Relaxed structures: Cmcm SrSn(001) on P63/mmc MoS2(0001)

4 cells of SrSn(001) on 14 of MoS2(0001), with [1-10] along [11-20]; the film is strained by +3.0% and −3.1% in the plane and +0.3% along its normal. The learned potential PET-MAD placed the film on the substrate, for up to three pairs of terminations. DFT then relaxed up to 6 Å on each side of the interface, with the rest of the substrate held and the rest of the film rigid, and the same atoms of each slab alone.

The interface (56 Mo, 112 S, 24 Sn and 24 Sr atoms), relaxed in r2SCAN+rVV10:
216
Lattice="-6.3495 0 0 1.5874 -19.246 0 0 0 50.4" pbc="T T F"
S -3.176 -18.328 7.287
S -0.001 -18.328 7.287
S -4.763 -15.579 7.287
S -1.589 -15.579 7.287
S -3.176 -12.829 7.287
S -0.001 -12.829 7.287
S -4.763 -10.08 7.287
S -1.589 -10.08 7.287
S -3.176 -7.33 7.287
S -0.001 -7.33 7.287
S -4.763 -4.581 7.287
S -1.589 -4.581 7.287
S -3.176 -1.832 7.287
S -0.001 -1.832 7.287
Mo -4.764 -17.413 8.842
Mo -1.59 -17.413 8.842
Mo -3.177 -14.663 8.842
Mo -0.002 -14.663 8.842
Mo -4.764 -11.914 8.842
Mo -1.59 -11.914 8.842
Mo -3.177 -9.164 8.842
Mo -0.002 -9.164 8.842
Mo -4.764 -6.415 8.842
Mo -1.59 -6.415 8.842
Mo -3.177 -3.666 8.842
Mo -0.002 -3.666 8.842
Mo -4.764 -0.916 8.842
Mo -1.59 -0.916 8.842
S -3.177 -18.328 10.398
S -0.002 -18.328 10.398
S -4.764 -15.578 10.398
S -1.589 -15.578 10.398
S -3.177 -12.829 10.398
S -0.002 -12.829 10.398
S -4.764 -10.079 10.398
S -1.589 -10.079 10.398
S -3.177 -7.33 10.398
S -0.002 -7.33 10.398
S -4.764 -4.58 10.398
S -1.589 -4.58 10.398
S -3.177 -1.831 10.398
S -0.002 -1.831 10.398
S -4.762 -17.413 13.447
S -1.587 -17.413 13.447
S -3.175 -14.664 13.447
S 0 -14.664 13.447
S -4.762 -11.914 13.447
S -1.587 -11.914 13.447
S -3.175 -9.165 13.447
S 0 -9.165 13.447
S -4.762 -6.415 13.447
S -1.587 -6.415 13.447
S -3.175 -3.666 13.447
S 0 -3.666 13.447
S -4.762 -0.916 13.447
S -1.587 -0.916 13.447
Mo -3.175 -18.329 15.003
Mo 0 -18.329 15.003
Mo -4.762 -15.58 15.003
Mo -1.587 -15.58 15.003
Mo -3.175 -12.831 15.003
Mo 0 -12.831 15.003
Mo -4.762 -10.081 15.003
Mo -1.587 -10.081 15.003
Mo -3.175 -7.332 15.003
Mo 0 -7.332 15.003
Mo -4.762 -4.582 15.003
Mo -1.587 -4.582 15.003
Mo -3.175 -1.833 15.003
Mo 0 -1.833 15.003
S -4.762 -17.413 16.559
S -1.587 -17.413 16.559
S -3.175 -14.664 16.559
S 0 -14.664 16.559
S -4.762 -11.914 16.559
S -1.587 -11.914 16.559
S -3.175 -9.165 16.559
S 0 -9.165 16.559
S -4.762 -6.415 16.559
S -1.587 -6.415 16.559
S -3.175 -3.666 16.559
S 0 -3.666 16.559
S -4.762 -0.916 16.559
S -1.587 -0.916 16.559
S -3.175 -18.329 19.649
S 0 -18.329 19.649
S -4.762 -15.58 19.649
S -1.587 -15.58 19.649
S -3.175 -12.831 19.649
S 0 -12.831 19.649
S -4.762 -10.081 19.649
S -1.587 -10.081 19.649
S -3.175 -7.332 19.649
S 0 -7.332 19.649
S -4.762 -4.582 19.649
S -1.587 -4.582 19.649
S -3.175 -1.833 19.649
S 0 -1.833 19.649
Mo -4.762 -17.413 21.204
Mo -1.587 -17.413 21.204
Mo -3.175 -14.664 21.204
Mo 0 -14.664 21.204
Mo -4.762 -11.914 21.204
Mo -1.587 -11.914 21.204
Mo -3.175 -9.165 21.204
Mo 0 -9.165 21.204
Mo -4.762 -6.415 21.204
Mo -1.587 -6.415 21.204
Mo -3.175 -3.666 21.204
Mo 0 -3.666 21.204
Mo -4.762 -0.916 21.204
Mo -1.587 -0.916 21.204
S -3.175 -18.329 22.76
S 0 -18.329 22.76
S -4.762 -15.58 22.76
S -1.587 -15.58 22.76
S -3.175 -12.831 22.76
S 0 -12.831 22.76
S -4.762 -10.081 22.76
S -1.587 -10.081 22.76
S -3.175 -7.332 22.76
S 0 -7.332 22.76
S -4.762 -4.582 22.76
S -1.587 -4.582 22.76
S -3.175 -1.833 22.76
S 0 -1.833 22.76
S -4.765 -17.432 25.809
S -1.605 -17.432 25.812
S -3.193 -14.675 25.809
S -0.008 -14.67 25.832
S -4.792 -11.918 25.811
S -1.611 -11.917 25.838
S -1.6 -6.426 25.817
S -4.765 -0.944 25.833
S -1.597 -0.949 25.838
S -3.203 -9.17 25.861
S -0.038 -9.175 25.851
S -4.781 -6.435 25.869
S -3.175 -3.69 25.856
S -0.004 -3.692 25.859
Mo -3.184 -18.345 27.378
Mo -0.011 -18.336 27.358
Mo -4.754 -15.61 27.377
Mo -1.616 -15.601 27.365
Mo -3.213 -12.845 27.364
Mo -0.009 -12.821 27.388
Mo -4.808 -10.115 27.395
Mo -1.615 -10.102 27.411
Mo -3.153 -7.321 27.411
Mo -0.06 -7.343 27.408
Mo -4.768 -4.594 27.414
Mo -1.587 -4.628 27.407
Mo 0 -1.85 27.396
Mo -3.187 -1.849 27.408
S -4.776 -17.43 28.946
S -1.594 -17.42 28.942
S -3.191 -14.684 28.94
S -0.006 -14.687 28.909
S -1.593 -0.91 28.947
S -1.619 -11.953 28.973
S -4.793 -11.932 28.958
S -3.228 -9.171 28.95
S -0.036 -9.189 28.985
S -4.78 -6.449 28.968
S -1.602 -6.434 29
S -3.166 -3.677 28.975
S -0.003 -3.678 28.994
S -4.763 -0.929 28.959
Sr -2.009 -10.011 31.514
Sr -4.376 -4.832 31.514
Sr -6.273 -0.16 31.546
Sr -0.325 -14.664 31.845
Sn -1.033 -6.475 31.923
Sn -3.436 -16.089 32
Sn -5.201 -11.362 32.019
Sn -3.038 -1.613 31.997
Sr 0.594 -8.64 34.097
Sn -2.757 -7.216 34.094
Sr -1.45 -3.801 34.108
Sr -1.824 -18.245 34.157
Sn 1.233 -16.844 34.19
Sr -3.728 -13.469 34.211
Sn -0.674 -12.023 34.163
Sn -4.753 -2.381 34.151
Sr -2.361 -9.899 36.398
Sn -1.095 -6.521 36.397
Sr -4.376 -5.082 36.42
Sn -3.083 -1.718 36.436
Sr -0.012 -0.284 36.446
Sn -3.45 -16.155 36.462
Sr -0.375 -14.723 36.461
Sn 0.933 -11.325 36.458
Sr -1.854 -18.292 38.731
Sn 1.18 -16.848 38.73
Sr -3.838 -13.481 38.731
Sn -0.804 -12.037 38.73
Sr 0.528 -8.669 38.731
Sn -2.789 -7.225 38.73
Sr -1.457 -3.858 38.731
Sn -4.773 -2.414 38.73
Sn -3.513 -16.177 41.029
Sn 0.853 -11.366 41.029
Sn -1.131 -6.554 41.029
Sn -3.116 -1.742 41.029
Sr -0.446 -14.744 41.083
Sr -2.43 -9.932 41.083
Sr -4.415 -5.121 41.083
Sr -0.049 -0.309 41.083
Sn 1.276 -16.829 43.346
Sn -0.708 -12.018 43.346
Sn -2.693 -7.206 43.346
Sn -4.677 -2.395 43.346
Sr -1.905 -18.306 43.393
Sr -3.889 -13.494 43.393
Sr 0.476 -8.683 43.393
Sr -1.508 -3.872 43.393

The strained slab of Cmcm SrSn(001) alone (24 Sn and 24 Sr atoms), relaxed in r2SCAN+rVV10:
48
Lattice="-6.3495 0 0 1.5874 -19.246 0 0 0 25.6" pbc="T T F"
Sr -0.472 -14.779 6.929
Sr -2.456 -9.967 6.929
Sr -4.441 -5.156 6.929
Sr -0.075 -0.344 6.929
Sn -3.655 -16.261 7.017
Sn 0.71 -11.45 7.017
Sn -1.274 -6.638 7.017
Sn -3.258 -1.827 7.017
Sr -1.923 -18.338 9.287
Sr -3.907 -13.526 9.287
Sr 0.458 -8.715 9.287
Sr -1.526 -3.904 9.287
Sn 1.153 -16.907 9.353
Sn -0.831 -12.096 9.353
Sn -2.815 -7.284 9.353
Sn -4.799 -2.473 9.353
Sr -0.489 -14.789 11.636
Sr -2.473 -9.977 11.636
Sr -4.457 -5.166 11.636
Sr -0.092 -0.354 11.636
Sn -3.558 -16.223 11.654
Sn 0.807 -11.411 11.654
Sn -1.177 -6.6 11.654
Sn -3.162 -1.788 11.654
Sr -1.945 -18.364 13.937
Sn 1.089 -16.92 13.935
Sr -3.929 -13.553 13.937
Sn -0.896 -12.109 13.935
Sr 0.437 -8.741 13.937
Sn -2.88 -7.297 13.935
Sr -1.548 -3.93 13.937
Sn -4.864 -2.486 13.935
Sn -3.604 -16.249 16.234
Sn 0.762 -11.438 16.234
Sn -1.223 -6.626 16.234
Sn -3.207 -1.815 16.234
Sr -0.537 -14.816 16.288
Sr -2.522 -10.005 16.288
Sr -4.506 -5.193 16.288
Sr -0.14 -0.382 16.288
Sr -1.996 -18.378 18.598
Sn 1.185 -16.901 18.551
Sr -3.98 -13.567 18.598
Sn -0.8 -12.09 18.551
Sr 0.385 -8.755 18.598
Sn -2.784 -7.278 18.551
Sr -1.599 -3.944 18.598
Sn -4.768 -2.467 18.551
